Relaxed structures from a DFT study of randomly placed interstitial C atoms in Ir (Fm-3m); 5.8 per 100 lattice sites

They can include metastable forms, forms that only their symmetry keeps from distorting, and reference structures, such as a clean host or a free molecule. Many lattices were held, and may come from another functional. Learned potentials proposed many of the starting structures, and made any amorphous part.

A periodic cell (12 C and 208 Ir atoms), relaxed in PBEsol with the lattice free:
220
Lattice="3.8826 -9.6831 9.6863 3.8742 -7.7587 -11.6321 13.5631 5.8082 0.0085" pbc="T T T"
Ir 5.765 -7.709 -9.671
Ir 11.61 -5.883 -9.698
Ir 7.726 -5.82 -9.69
Ir 9.584 -3.897 -9.709
C 11.611 -3.842 -9.677
Ir 13.655 -3.847 -9.692
Ir 17.434 -3.844 -9.687
Ir 15.504 -1.916 -9.682
Ir 5.809 -9.629 -7.765
Ir 3.867 -7.733 -7.759
Ir 5.78 -5.81 -7.751
Ir 17.449 -5.772 -7.843
Ir 15.48 -3.836 -7.761
Ir 9.592 -9.578 -7.737
Ir 7.712 -7.71 -7.746
Ir 11.621 -7.627 -7.733
Ir 9.656 -5.827 -7.716
Ir 13.566 -5.798 -7.719
Ir 7.729 -3.998 -7.745
Ir 13.587 -1.902 -7.726
Ir 15.497 0.008 -7.748
Ir 11.629 -3.87 -7.631
Ir 5.911 -11.62 -5.78
Ir 7.718 -9.644 -5.776
Ir 17.429 -7.859 -5.757
Ir 13.574 -7.752 -5.779
Ir 5.803 -7.737 -5.811
Ir 9.655 -7.737 -5.781
Ir 3.866 -5.816 -5.826
Ir 7.728 -5.823 -5.805
Ir 11.625 -5.83 -5.796
Ir 15.401 -5.793 -5.805
C 17.439 -5.818 -5.809
Ir 5.782 -3.914 -5.801
Ir 9.684 -3.904 -5.795
Ir 13.591 -3.85 -5.808
Ir 17.435 -3.765 -5.81
Ir 11.646 -1.914 -5.806
Ir 15.503 -1.924 -5.82
Ir 13.572 0.012 -5.813
Ir 15.496 1.918 -5.815
Ir 9.677 -11.642 -5.696
Ir 11.633 -9.694 -5.705
Ir 7.755 -1.961 -5.711
Ir 11.633 -3.866 -4.005
Ir 9.687 -13.583 -3.853
Ir 11.631 -11.647 -3.858
Ir 15.513 -11.62 -3.855
Ir 5.826 -9.672 -3.854
Ir 9.675 -9.691 -3.869
Ir 13.575 -9.705 -3.874
Ir 7.733 -7.758 -3.875
Ir 11.623 -7.776 -3.891
Ir 3.876 -7.745 -3.881
Ir 5.804 -5.825 -3.891
Ir 9.65 -5.848 -3.9
Ir 13.587 -5.844 -3.886
Ir 3.869 -3.904 -3.894
Ir 7.742 -3.898 -3.892
Ir 15.492 -3.853 -3.87
Ir 5.813 -1.962 -3.873
Ir 9.682 -1.916 -3.897
Ir 13.596 -1.906 -3.908
Ir 7.778 -0.012 -3.853
Ir 11.643 0.011 -3.886
Ir 15.502 0.002 -3.889
Ir 13.564 1.936 -3.889
Ir 7.747 -11.632 -3.85
Ir 17.448 -9.706 -3.839
Ir 15.493 -7.785 -3.84
Ir 19.401 -7.775 -3.82
Ir 17.445 -5.82 -3.767
Ir 3.876 -1.959 -2.05
Ir 15.513 -13.557 -2.041
Ir 13.558 -11.609 -1.959
Ir 11.622 -9.701 -1.959
Ir 5.816 -7.76 -1.959
Ir 9.646 -7.793 -1.976
Ir 13.59 -7.786 -1.965
Ir 11.618 -5.923 -2.036
Ir 3.878 -5.816 -1.976
Ir 7.733 -5.839 -1.974
Ir 1.915 -3.89 -1.985
Ir 5.83 -3.908 -1.982
Ir 9.576 -3.874 -1.968
Ir 13.671 -3.875 -1.965
C 11.623 -3.845 -2
Ir 7.75 -1.931 -1.957
Ir 15.509 -1.926 -1.961
Ir 11.621 -1.817 -1.967
Ir 5.829 0.004 -1.959
Ir 13.57 0.009 -1.964
Ir 11.635 1.957 -1.951
Ir 7.753 -17.421 -1.939
Ir 9.673 -15.499 -1.938
Ir 7.753 -13.567 -1.931
Ir 11.615 -13.573 -1.948
Ir 5.816 -11.638 -1.934
Ir 9.672 -11.639 -1.948
Ir 17.476 -11.602 -1.947
Ir 7.744 -9.709 -1.946
Ir 15.519 -9.69 -1.941
Ir 19.391 -9.694 -1.916
Ir 17.447 -7.765 -1.924
Ir 15.513 -5.837 -1.943
Ir 17.443 -3.886 -1.94
Ir 9.682 0.016 -1.949
Ir 13.562 3.872 -1.932
Ir 11.615 -11.629 -0.118
Ir 3.888 -7.761 -0.136
Ir 11.629 0.027 -0.102
Ir 15.47 0.024 -0.063
Ir 7.736 -15.494 -0.002
Ir 9.659 -13.587 -0.024
Ir 7.742 -11.65 -0.022
Ir 15.529 -11.496 -0.002
Ir 5.828 -9.723 -0.036
Ir 9.653 -9.71 -0.044
Ir 13.601 -9.671 -0.027
Ir 17.467 -9.672 0.007
Ir 11.63 -7.891 -0.021
Ir 7.725 -7.782 -0.038
Ir 15.525 -7.766 0.005
Ir 19.371 -7.758 0.002
C 11.622 -5.877 0.04
Ir 13.676 -5.851 0.002
Ir 5.836 -5.819 -0.047
Ir 9.572 -5.836 -0.027
Ir 17.445 -5.836 -0.009
Ir 3.868 -3.98 -0.044
Ir 7.748 -3.883 -0.025
Ir 15.498 -3.908 -0.023
Ir 1.829 -1.92 -0.004
C 3.866 -1.94 -0.019
Ir 5.907 -1.924 -0.038
Ir 9.656 -1.929 -0.008
Ir 13.593 -1.93 -0.039
Ir 7.75 0.024 -0.022
Ir 3.859 0.111 0.001
Ir 5.791 1.928 -0.028
Ir 9.694 1.952 -0.041
Ir 13.578 1.968 -0.031
Ir 11.634 3.895 -0.01
Ir 11.626 -3.804 0.064
Ir 9.658 -7.797 1.824
Ir 5.821 -3.894 1.829
Ir 15.429 -1.954 1.837
Ir 7.755 -1.932 1.835
Ir 7.734 -13.584 1.925
Ir 9.575 -11.658 1.923
Ir 5.821 -11.649 1.924
C 11.626 -11.642 1.927
Ir 7.725 -9.747 1.897
Ir 15.537 -9.67 1.95
Ir 11.659 -9.613 1.929
C 3.931 -7.761 1.898
Ir 5.944 -7.778 1.917
Ir 17.453 -7.755 1.94
Ir 7.765 -5.824 1.889
Ir 15.512 -5.836 1.938
Ir 3.859 -5.73 1.903
Ir 17.462 -3.999 1.923
Ir 1.915 -3.854 1.923
Ir 9.688 -3.893 1.929
Ir 13.589 -3.888 1.944
Ir 9.6 0.026 1.924
Ir 13.647 0.028 1.899
Ir 5.796 0.059 1.93
Ir 11.63 2.058 1.933
Ir 13.669 -11.598 1.963
Ir 13.624 -7.778 1.959
Ir 11.632 -2.027 1.953
Ir 3.837 -1.881 2.012
C 11.626 0.015 1.962
Ir 11.672 -5.82 2.054
Ir 7.735 -11.657 3.868
Ir 9.669 -9.811 3.889
Ir 5.843 -9.743 3.899
Ir 13.618 -9.669 3.907
Ir 7.687 -7.794 3.892
C 9.738 -7.789 3.866
Ir 11.776 -7.762 3.901
Ir 15.526 -7.748 3.883
Ir 5.85 -5.911 3.909
Ir 9.728 -5.756 3.901
Ir 13.599 -5.816 3.907
Ir 17.465 -5.835 3.883
Ir 7.842 -3.973 3.889
Ir 15.518 -3.996 3.899
C 5.773 -3.888 3.875
Ir 11.657 -3.91 3.916
Ir 3.761 -3.843 3.888
Ir 9.8 -1.974 3.922
Ir 13.465 -1.969 3.926
C 15.474 -1.956 3.935
C 7.792 -1.893 3.882
Ir 15.5 0.082 3.885
Ir 3.977 -7.778 3.985
Ir 11.612 -0.006 4.001
Ir 5.815 -11.648 5.799
Ir 7.739 -9.722 5.835
Ir 13.594 -7.741 5.834
Ir 15.521 -5.821 5.837
Ir 5.841 -7.76 5.859
Ir 9.701 -7.754 5.92
Ir 3.886 -5.815 5.878
Ir 7.77 -5.825 5.885
Ir 11.673 -5.805 5.858
Ir 9.729 -3.914 5.872
Ir 13.57 -3.905 5.864
Ir 17.471 -3.924 5.854
Ir 11.631 -1.967 5.87
Ir 15.52 -1.953 5.97
Ir 5.804 -9.671 7.739
Ir 3.896 -7.754 7.775
Ir 11.645 -7.755 7.753
Ir 7.745 -7.745 7.756
Ir 9.695 -5.804 7.767
Ir 13.594 -5.806 7.764
Ir 15.52 -3.888 7.777

A periodic cell (12 C and 208 Ir atoms), relaxed in PBEsol with the lattice free:
220
Lattice="3.8894 -7.744 -11.632 -11.6255 3.8783 -7.7448 7.7564 11.6211 -3.8883" pbc="T T T"
Ir -2.024 3.876 -21.299
Ir 0.042 5.904 -21.333
Ir -3.861 -0.004 -19.495
Ir -5.793 -1.966 -19.428
Ir -1.928 1.935 -19.382
Ir -3.872 3.874 -19.357
Ir 1.972 5.846 -19.382
Ir 0.042 7.726 -19.367
Ir 0.001 3.888 -19.286
Ir -1.947 5.837 -19.34
Ir 1.95 3.89 -17.557
Ir 5.835 3.982 -17.564
Ir -5.78 -3.889 -17.462
Ir -3.846 -2.044 -17.46
C -3.831 0.002 -17.461
Ir -1.805 -0.008 -17.453
Ir 0.002 1.921 -17.474
Ir 3.801 1.908 -17.485
Ir 3.887 5.867 -17.506
Ir -7.626 -1.96 -17.444
Ir -5.866 0.013 -17.447
Ir -3.865 2.051 -17.437
Ir -1.938 3.885 -17.45
Ir -3.86 5.806 -17.428
Ir -0.014 5.845 -17.449
Ir -1.932 7.75 -17.426
Ir 1.962 7.752 -17.447
Ir 0.02 9.575 -17.43
Ir -7.708 0.034 -15.562
Ir -3.855 -3.871 -15.522
Ir 0.007 -3.872 -15.545
Ir -5.795 -1.988 -15.499
Ir -1.895 -1.968 -15.514
Ir 1.953 -1.936 -15.536
Ir 0.027 -0.001 -15.521
Ir 3.866 -0.037 -15.486
Ir 1.951 1.828 -15.514
Ir -5.79 2.007 -15.485
Ir -1.917 1.956 -15.49
Ir -3.858 3.892 -15.497
Ir -0.144 3.891 -15.51
C 1.834 3.871 -15.514
Ir 3.892 3.908 -15.477
C 5.942 3.918 -15.458
Ir 7.907 3.853 -15.549
Ir -5.778 5.813 -15.506
Ir -1.939 5.833 -15.496
Ir 1.939 5.918 -15.504
Ir 5.804 5.939 -15.531
Ir -3.837 7.721 -15.523
Ir 0.011 7.748 -15.488
Ir 3.859 7.762 -15.513
Ir -1.928 9.671 -15.499
Ir 1.961 9.665 -15.48
Ir -3.862 0.007 -15.421
Ir 5.831 1.843 -15.405
Ir 1.959 -3.868 -13.721
Ir -1.92 0.001 -13.687
Ir 0.025 -5.797 -13.647
Ir -1.929 -3.86 -13.61
Ir -3.884 -1.964 -13.597
Ir 0.021 -1.942 -13.633
Ir 3.911 -1.925 -13.599
Ir 7.745 -1.944 -13.561
Ir -5.718 0.006 -13.555
Ir 1.972 -0.005 -13.596
Ir -3.889 1.986 -13.576
Ir 0.021 1.958 -13.584
Ir 9.714 3.748 -13.562
Ir -5.794 3.898 -13.55
Ir -1.942 3.887 -13.558
Ir -3.854 5.809 -13.565
C 9.706 5.77 -13.559
Ir -1.912 7.734 -13.568
Ir 1.934 7.76 -13.558
Ir 5.791 7.768 -13.553
Ir -3.729 9.671 -13.571
Ir 0.016 9.681 -13.564
Ir -1.906 11.633 -13.574
C -7.757 0.01 -13.531
Ir 5.825 -0.026 -13.537
Ir 3.896 1.892 -13.522
Ir 7.777 1.91 -13.519
Ir -7.739 2.069 -13.543
Ir 1.943 3.883 -13.466
Ir -0.012 5.836 -13.55
Ir 7.666 5.833 -13.548
Ir 3.875 5.862 -13.519
Ir -5.787 7.632 -13.547
Ir 3.845 9.67 -13.536
Ir 5.826 3.867 -13.428
Ir 1.988 -5.886 -11.754
Ir -0.081 -3.851 -11.655
Ir 3.998 -3.865 -11.665
C 1.964 -3.827 -11.686
Ir 5.816 -1.911 -11.653
Ir 1.988 -1.821 -11.663
C -1.979 0.022 -11.66
Ir 0.096 0.025 -11.731
Ir -3.826 11.633 -11.729
Ir -1.888 13.575 -11.668
Ir -1.97 -2.019 -11.64
Ir -3.99 0.014 -11.609
Ir 3.918 0.005 -11.619
Ir 5.829 1.924 -11.611
Ir -9.691 1.971 -11.6
Ir -5.796 1.987 -11.595
Ir 1.984 1.959 -11.648
Ir -1.944 2.061 -11.63
Ir -7.744 3.893 -11.607
Ir -3.878 3.893 -11.618
Ir 0.008 3.893 -11.639
Ir 3.881 3.867 -11.618
Ir 7.752 3.852 -11.599
Ir -5.797 5.807 -11.614
Ir -1.927 5.803 -11.631
Ir 1.926 5.83 -11.635
Ir 5.828 5.824 -11.621
Ir -3.831 7.709 -11.616
Ir 0.009 7.743 -11.639
Ir 3.87 7.768 -11.631
Ir 7.728 7.792 -11.609
Ir -1.89 9.652 -11.647
Ir 1.936 9.689 -11.638
Ir 0.02 11.623 -11.65
Ir -7.737 0.01 -11.508
Ir 9.688 5.789 -11.531
Ir -5.824 9.651 -11.508
Ir 3.874 5.818 -9.82
Ir -0.025 -1.995 -9.652
Ir 3.929 -1.895 -9.657
Ir -5.81 0.011 -9.659
C 0.049 0.03 -9.651
Ir 2.082 0.028 -9.675
Ir 5.825 0.017 -9.683
Ir 3.905 1.948 -9.687
Ir -7.737 1.953 -9.679
Ir 0.007 2.059 -9.672
Ir 5.85 3.846 -9.715
Ir -9.668 3.875 -9.704
Ir -5.807 3.888 -9.685
Ir -1.953 3.893 -9.68
Ir 1.938 3.864 -9.711
Ir -7.735 5.799 -9.692
Ir -3.864 5.811 -9.687
Ir -0.008 5.808 -9.707
Ir 7.768 5.811 -9.71
Ir -5.803 7.719 -9.686
Ir -1.92 7.735 -9.705
Ir 1.908 7.762 -9.73
Ir 5.845 7.782 -9.722
Ir 9.591 7.768 -9.69
Ir -3.855 9.558 -9.689
Ir -0.002 9.678 -9.717
Ir 3.879 9.699 -9.718
C -3.869 11.605 -9.695
Ir -1.826 11.622 -9.711
Ir 1.935 11.638 -9.719
Ir 0.015 13.568 -9.72
Ir 1.951 -3.77 -9.601
Ir -2.039 0.023 -9.581
Ir -3.907 1.981 -9.65
Ir 5.912 5.806 -7.854
Ir 1.934 9.698 -7.897
Ir -11.579 3.847 -7.796
Ir 3.882 3.768 -7.76
Ir -7.737 3.868 -7.768
Ir -3.881 3.883 -7.751
Ir -5.789 5.789 -7.778
Ir -1.944 5.801 -7.758
Ir 1.803 5.799 -7.769
C 3.828 5.805 -7.794
Ir -3.862 7.729 -7.76
Ir -0.031 7.726 -7.798
Ir 3.889 7.841 -7.805
Ir 7.787 7.783 -7.776
Ir -1.92 9.659 -7.766
Ir 5.834 9.705 -7.791
Ir -0.009 11.658 -7.795
Ir 3.908 11.653 -7.814
Ir -1.983 -1.944 -7.721
Ir 1.944 -1.893 -7.717
Ir -3.908 0.008 -7.722
Ir 3.896 0.027 -7.735
Ir -5.813 1.938 -7.749
Ir -1.973 1.978 -7.718
Ir 1.953 1.965 -7.725
Ir -0.021 3.87 -7.739
Ir 0.001 0.022 -7.619
C 1.942 9.662 -5.866
Ir 5.855 11.614 -5.887
Ir -0.001 -1.913 -5.8
Ir -1.948 0.013 -5.811
Ir 1.949 0.021 -5.796
Ir -3.888 1.941 -5.827
Ir 3.88 1.933 -5.794
Ir 0 1.952 -5.811
Ir 1.906 3.844 -5.783
Ir -5.801 3.866 -5.833
Ir -1.952 3.875 -5.819
Ir -3.869 5.798 -5.835
Ir -0.029 5.795 -5.82
C 5.877 5.793 -5.779
Ir 1.896 7.637 -5.793
Ir -1.945 7.724 -5.833
Ir 5.847 7.839 -5.83
Ir 3.984 9.686 -5.848
Ir 7.785 9.692 -5.842
Ir 3.793 5.783 -5.715
Ir 0.011 0.006 -3.894
Ir -1.927 1.932 -3.906
Ir 1.944 1.938 -3.876
Ir -5.812 1.962 -3.917
Ir 0.005 3.866 -3.892
Ir 1.909 5.791 -3.851
Ir 5.827 9.672 -3.901
Ir 3.85 3.828 -3.846
Ir 3.869 7.735 -3.831
Ir 0.044 1.903 -1.991
Ir 1.934 3.869 -1.961

A periodic cell (12 C and 208 Ir atoms), relaxed in PBEsol with the lattice free:
220
Lattice="-0.0051 11.6271 -7.7503 0.0131 -7.75 -11.6231 -15.513 0.0126 0.009" pbc="T T T"
Ir -11.626 3.887 -19.356
Ir -7.767 3.88 -19.356
Ir -15.494 3.903 -19.26
Ir -15.49 1.939 -17.512
Ir -13.535 3.926 -17.452
Ir -7.75 1.941 -17.428
Ir -11.632 1.96 -17.446
Ir -9.716 3.885 -17.449
Ir -5.807 3.882 -17.439
Ir -1.936 3.919 -17.429
Ir -3.879 1.931 -17.343
Ir -11.629 -0.004 -15.606
Ir -9.686 1.952 -15.609
Ir -5.795 -1.926 -15.495
Ir -1.952 -1.937 -15.484
Ir -0.002 -0.107 -15.499
Ir -7.714 -0.023 -15.53
Ir -3.876 -0.013 -15.499
Ir -5.795 1.93 -15.502
Ir -2.03 1.934 -15.479
C 0.005 1.941 -15.478
Ir -13.486 1.986 -15.519
Ir -7.722 3.777 -15.508
Ir -11.664 3.927 -15.516
Ir -3.858 3.874 -15.498
Ir -15.505 4.005 -15.481
Ir -13.565 5.841 -15.487
Ir -9.804 5.83 -15.501
C -7.751 5.79 -15.52
Ir -5.694 5.803 -15.511
Ir -1.928 5.819 -15.485
Ir -13.559 -3.854 -13.552
Ir -1.938 -3.863 -13.555
Ir -11.625 -2.042 -13.558
Ir -7.713 -1.946 -13.554
Ir -3.877 -1.92 -13.562
Ir -9.581 -0.086 -13.57
C -11.654 -0.015 -13.558
Ir -5.797 -0.006 -13.565
Ir -3.867 1.93 -13.555
C -9.632 1.982 -13.564
Ir -3.832 5.776 -13.58
Ir -13.569 7.761 -13.551
Ir -9.686 -3.85 -13.532
Ir -5.789 -3.845 -13.534
Ir 0.01 -1.94 -13.549
Ir -13.67 -0.005 -13.532
Ir -1.96 -0.007 -13.54
Ir -7.608 1.933 -13.55
Ir -11.721 2.064 -13.535
Ir -5.766 3.849 -13.534
Ir -13.586 3.943 -13.516
Ir -1.942 3.889 -13.532
Ir -9.732 3.989 -13.506
Ir -15.508 5.828 -13.531
Ir -11.669 5.83 -13.536
Ir -9.827 7.768 -13.539
Ir -0.012 1.954 -13.44
Ir -7.758 5.728 -13.444
Ir -1.938 -1.936 -11.727
Ir -3.871 -7.637 -11.611
Ir -13.536 -5.779 -11.598
Ir -9.71 -5.804 -11.612
Ir -5.802 -5.799 -11.617
Ir -1.932 -5.783 -11.61
Ir -15.48 -3.88 -11.625
Ir -11.622 -3.863 -11.613
Ir -3.885 -3.885 -11.639
Ir -7.741 -3.848 -11.625
Ir -13.574 -1.954 -11.606
Ir -9.656 -1.943 -11.605
Ir -5.804 -1.923 -11.641
Ir -15.498 0.021 -11.615
Ir -7.712 -0.008 -11.613
Ir -3.896 0.034 -11.646
Ir -5.792 1.944 -11.61
Ir -1.949 1.949 -11.625
Ir -13.599 1.986 -11.575
Ir -11.679 3.924 -11.56
Ir -7.735 3.863 -11.553
Ir -3.849 3.87 -11.616
Ir -0.004 3.898 -11.615
Ir -5.782 5.691 -11.591
Ir -13.584 5.835 -11.605
Ir -1.923 5.794 -11.632
Ir -15.498 7.746 -11.634
C -5.775 7.737 -11.582
Ir -3.747 7.723 -11.644
Ir -11.647 7.755 -11.591
Ir -11.637 0.005 -11.513
Ir -9.678 1.957 -11.513
Ir -9.742 5.799 -11.545
Ir -7.864 7.755 -11.49
Ir -7.753 -5.791 -9.796
Ir -3.852 9.678 -9.789
Ir -15.477 -5.787 -9.675
Ir -11.621 -5.784 -9.688
Ir -3.869 -5.803 -9.684
Ir -1.911 -3.974 -9.685
Ir -13.553 -3.873 -9.678
Ir -9.72 -3.835 -9.71
Ir -5.784 -3.837 -9.717
Ir -15.387 -1.935 -9.683
Ir -11.634 -1.938 -9.692
Ir -7.745 -1.894 -9.717
Ir -3.966 -1.914 -9.706
C -1.919 -1.936 -9.7
Ir -13.572 0.015 -9.679
Ir -9.671 0.004 -9.697
Ir -5.816 0.031 -9.704
Ir -1.943 0.111 -9.7
Ir -7.744 1.936 -9.67
Ir -11.634 1.958 -9.673
Ir -3.886 1.955 -9.685
Ir 0 1.952 -9.692
Ir -13.584 3.91 -9.669
Ir -9.7 3.88 -9.666
Ir -5.813 3.861 -9.668
Ir -1.93 3.886 -9.692
Ir -15.502 5.833 -9.683
Ir -11.651 5.834 -9.658
Ir -3.841 5.783 -9.679
Ir -1.911 7.708 -9.722
Ir -13.562 7.751 -9.682
Ir -15.496 9.577 -9.69
Ir -11.646 9.677 -9.661
Ir -7.797 5.775 -9.636
Ir -5.852 7.722 -9.566
Ir -9.741 7.758 -9.636
Ir -7.817 9.72 -9.639
Ir -7.758 -3.761 -7.863
Ir -13.561 1.959 -7.852
Ir -3.848 -3.883 -7.765
Ir -11.641 -3.849 -7.753
Ir -13.557 -1.942 -7.753
Ir -9.72 -1.899 -7.79
Ir -5.789 -1.886 -7.791
Ir -15.482 0 -7.766
Ir -11.61 -0.011 -7.783
Ir -7.76 0.011 -7.775
Ir -3.912 0.028 -7.759
Ir -9.687 1.943 -7.765
Ir -5.831 1.952 -7.767
Ir -1.943 1.968 -7.844
Ir -11.612 3.906 -7.769
Ir -3.904 3.905 -7.767
Ir 0.002 3.93 -7.79
Ir -1.924 5.811 -7.759
Ir -3.877 7.628 -7.754
C -3.904 9.682 -7.764
Ir -15.471 -3.896 -7.716
Ir -1.918 -1.953 -7.665
Ir -7.757 3.885 -7.744
Ir -13.573 5.833 -7.75
Ir -9.703 5.828 -7.74
Ir -5.836 5.8 -7.739
Ir -15.505 7.746 -7.744
Ir -7.792 7.746 -7.727
Ir -11.64 7.761 -7.737
Ir -13.543 9.678 -7.725
Ir -9.711 9.695 -7.722
Ir -5.949 9.69 -7.732
Ir -1.859 9.654 -7.745
Ir -5.712 -3.856 -5.904
Ir -3.856 -1.903 -5.851
Ir -7.762 1.937 -5.915
Ir -1.904 -3.888 -5.83
C -7.794 -3.836 -5.799
Ir -15.485 -1.953 -5.817
Ir -11.628 -1.929 -5.821
Ir -7.774 -1.816 -5.836
Ir -13.544 -0.111 -5.819
Ir -1.938 -0.091 -5.815
Ir -9.723 -0.027 -5.835
Ir -5.807 -0.014 -5.842
C -13.46 1.938 -5.808
Ir -11.482 1.943 -5.824
C -2.067 1.948 -5.807
Ir -15.509 1.981 -5.812
Ir -4.045 1.958 -5.817
Ir -9.703 3.91 -5.837
Ir -5.817 3.921 -5.826
Ir -13.565 3.991 -5.817
Ir -1.948 3.99 -5.811
Ir -11.628 5.816 -5.819
Ir -7.762 5.813 -5.827
Ir -3.888 5.815 -5.798
Ir 0 5.82 -5.827
Ir -13.564 7.734 -5.826
Ir -9.694 7.747 -5.821
Ir -5.837 7.728 -5.799
Ir -1.943 7.703 -5.808
Ir -15.495 -0.037 -3.95
Ir -13.54 -1.966 -3.881
Ir -1.932 -1.967 -3.909
Ir -5.817 -1.847 -3.869
Ir -7.784 -0.096 -3.855
Ir -11.612 -0.03 -3.856
Ir -3.898 -0.013 -3.866
Ir -9.788 1.94 -3.851
C -7.762 1.943 -3.868
Ir -11.606 3.914 -3.865
Ir -7.749 3.984 -3.872
Ir -13.59 5.806 -3.885
Ir -9.671 5.803 -3.915
Ir -9.735 -1.92 -3.826
Ir -5.734 1.946 -3.848
Ir -13.542 1.974 -3.775
Ir -1.974 1.974 -3.783
Ir -3.912 3.916 -3.845
Ir -0.009 3.925 -3.843
Ir -2.028 0.017 -1.952
C -15.502 0.004 -1.923
Ir -13.456 0.001 -1.921
Ir -9.732 -0.01 -1.889
Ir -5.829 -0.003 -1.91
Ir -11.625 1.958 -1.917
Ir -3.892 1.955 -1.925
Ir -15.511 2.059 -1.925
Ir -7.769 1.948 -1.822
